Relaxed surfaces of NiCo2Si2 (Pmma)

Miller indices refer to the conventional cell with roughly a = 4.8 Å, b = 3.7 Å, c = 6.4 Å. A slab's termination, or an adsorbate's site, needn't be the most stable one. Unless it was free, the lattice is the bulk crystal's, which may come from another functional.

A (001) slab (8 Co, 4 Ni and 8 Si atoms, net moment 3.6 μB), relaxed in r2SCAN with the first 10 atoms held:
20
Lattice="3.6762 0 0 0 4.8081 0 0 0 25.6479" pbc="T T F"
Si 1.838 1.202 5.8
Co 1.838 3.606 5.818
Ni 0 2.408 6.863
Ni 0 4.804 6.863
Co 1.838 1.202 8.066
Si 1.838 3.606 8.123
Si 0 1.202 9.352
Co 1.838 0 10.172
Co 1.838 2.404 10.172
Si 0 3.606 10.992
Si 1.838 1.202 12.139
Co 1.838 3.606 12.316
Ni 0 0.002 13.382
Ni 0 2.402 13.382
Co 1.838 1.202 14.413
Si 1.838 3.606 14.581
Si 0 1.202 15.81
Co 1.838 2.413 16.527
Co 1.838 4.799 16.527
Si 0 3.606 16.977

A (001) slab with H2O added as an adsorbate (16 Co, 2 H, 8 Ni, 1 O and 16 Si atoms, net moment 7.4 μB), relaxed in r2SCAN with the first 20 atoms held:
43
Lattice="3.6762 4.8081 0 -3.6762 4.8081 0 0 0 25.6479" pbc="T T F"
Si 0 3.606 6.171
Si 0 8.414 6.171
Co -1.838 2.413 6.618
Co 1.838 2.413 6.618
Co -1.838 4.799 6.618
Co 1.838 4.799 6.618
Si 0 1.202 7.336
Si 0 6.01 7.336
Si -1.838 3.606 8.566
Si 1.838 3.606 8.566
Co -1.838 6.01 8.729
Co 1.838 6.01 8.729
Ni 0 0 9.778
Ni 0 2.404 9.778
Ni 0 4.808 9.778
Ni 0 7.212 9.778
Co -1.838 3.606 10.831
Co 1.838 3.606 10.831
Si -1.838 6.01 10.992
Si 1.838 6.01 10.992
Si 0.003 3.606 12.161
Si -0.004 8.414 12.163
Co -1.838 2.411 12.95
Co 1.837 2.415 12.984
Co -1.838 4.801 12.95
Co 1.837 4.797 12.984
Si -0.003 1.201 13.783
Si -0.003 6.011 13.783
Si -1.829 3.606 14.984
Si 1.84 3.606 15.085
Co -1.843 5.963 15.067
Co 1.834 6.057 15.067
Ni 0.052 2.404 16.276
Ni 0.052 4.808 16.276
Ni 3.628 4.807 16.284
Ni -0.048 7.213 16.284
Co -1.841 3.606 17.26
Si -1.811 5.953 17.316
Si 1.865 6.067 17.316
Co 1.852 3.606 17.529
H 0.302 2.843 19.375
O 0.895 3.606 19.438
H 0.302 4.369 19.375

A (001) slab with H2O added as an adsorbate (16 Co, 2 H, 8 Ni, 1 O and 16 Si atoms, net moment 7.2 μB), relaxed in r2SCAN with the first 20 atoms held:
43
Lattice="3.6762 4.8081 0 -3.6762 4.8081 0 0 0 25.6479" pbc="T T F"
Co -1.838 3.606 5.818
Co 1.838 3.606 5.818
Si -1.838 6.01 5.8
Si 1.838 6.01 5.8
Ni 0 2.408 6.863
Ni 0 4.804 6.863
Ni 0 7.216 6.863
Ni 0 9.612 6.863
Si -1.838 3.606 8.123
Si 1.838 3.606 8.123
Co -1.838 6.01 8.066
Co 1.838 6.01 8.066
Si 0 1.202 9.352
Si 0 6.01 9.352
Co -1.838 2.404 10.172
Co 1.838 2.404 10.172
Co -1.838 4.808 10.172
Co 1.838 4.808 10.172
Si 0 3.606 10.992
Si 0 8.414 10.992
Si -1.838 6.012 12.127
Si 1.838 5.998 12.168
Co -1.838 3.637 12.33
Co 1.838 3.583 12.296
Ni 0.003 2.399 13.374
Ni 0.053 4.808 13.392
Ni 3.624 4.809 13.395
Ni -0.003 7.207 13.368
Co -1.833 5.946 14.385
Si 1.837 3.561 14.548
Co 1.834 6.096 14.483
Si -1.839 3.563 14.588
Si 0.017 1.161 15.786
Si -0.016 5.968 15.812
Co -1.845 4.693 16.484
Co 1.844 4.732 16.471
Co -1.844 7.181 16.498
Co 1.847 7.114 16.855
Si 0.018 3.6 16.974
Si -0.015 8.382 16.979
H 1.327 5.626 18.895
O 1.915 6.397 18.92
H -0.878 1.201 18.995

A (001) slab with NH3 added as an adsorbate (16 Co, 3 H, 1 N, 8 Ni and 16 Si atoms, net moment 7 μB), relaxed in r2SCAN with the first 20 atoms held:
44
Lattice="3.6762 4.8081 0 -3.6762 4.8081 0 0 0 25.6479" pbc="T T F"
Co -1.838 3.606 5.818
Co 1.838 3.606 5.818
Si -1.838 6.01 5.8
Si 1.838 6.01 5.8
Ni 0 2.408 6.863
Ni 0 4.804 6.863
Ni 0 7.216 6.863
Ni 0 9.612 6.863
Si -1.838 3.606 8.123
Si 1.838 3.606 8.123
Co -1.838 6.01 8.066
Co 1.838 6.01 8.066
Si 0 1.202 9.352
Si 0 6.01 9.352
Co -1.838 2.404 10.172
Co 1.838 2.404 10.172
Co -1.838 4.808 10.172
Co 1.838 4.808 10.172
Si 0 3.606 10.992
Si 0 8.414 10.992
Si -1.838 6.01 12.126
Si 1.838 5.997 12.164
Co -1.838 3.632 12.334
Co 1.838 3.588 12.294
Ni 0.009 2.407 13.369
Ni 0.051 4.816 13.392
Ni 3.625 4.817 13.39
Ni -0.009 7.216 13.369
Co -1.838 5.958 14.384
Si 1.836 3.57 14.543
Co 1.837 6.118 14.473
Si -1.84 3.575 14.598
Si 0.014 1.18 15.785
Si -0.015 5.99 15.789
Co -1.842 4.721 16.49
Co 1.842 4.746 16.456
Co -1.841 7.196 16.496
Co 1.842 7.129 16.858
Si 0.015 3.603 16.952
Si -0.016 8.402 16.956
N 1.861 6.451 18.817
H 1.047 5.876 19.012
H 2.686 5.885 18.99
H -1.811 2.433 19.453

A (001) slab with NH3 added as an adsorbate (16 Co, 3 H, 1 N, 8 Ni and 16 Si atoms, net moment 7.3 μB), relaxed in r2SCAN with the first 20 atoms held:
44
Lattice="3.6762 4.8081 0 -3.6762 4.8081 0 0 0 25.6479" pbc="T T F"
Si 0 3.606 6.171
Si 0 8.414 6.171
Co -1.838 2.413 6.618
Co 1.838 2.413 6.618
Co -1.838 4.799 6.618
Co 1.838 4.799 6.618
Si 0 1.202 7.336
Si 0 6.01 7.336
Si -1.838 3.606 8.566
Si 1.838 3.606 8.566
Co -1.838 6.01 8.729
Co 1.838 6.01 8.729
Ni 0 0 9.778
Ni 0 2.404 9.778
Ni 0 4.808 9.778
Ni 0 7.212 9.778
Co -1.838 3.606 10.831
Co 1.838 3.606 10.831
Si -1.838 6.01 10.992
Si 1.838 6.01 10.992
Si 0.004 3.605 12.161
Si -0.004 8.416 12.162
Co -1.838 2.411 12.949
Co -1.837 4.801 12.949
Co 1.839 2.415 12.985
Co 1.838 4.797 12.986
Si -0.002 1.2 13.78
Si -0.002 6.012 13.784
Si -1.821 3.607 14.982
Si 1.842 3.607 15.09
Co -1.843 5.964 15.067
Co 1.836 6.058 15.067
Ni 0.054 2.406 16.266
Ni 0.054 4.808 16.264
Ni 3.63 4.808 16.283
Ni -0.047 7.214 16.283
Co -1.841 3.607 17.258
Si -1.803 5.954 17.313
Si 1.876 6.067 17.313
Co 1.859 3.609 17.544
N 0.937 3.609 19.403
H 0.344 2.788 19.467
H 0.332 4.422 19.457
H 1.571 3.619 20.195
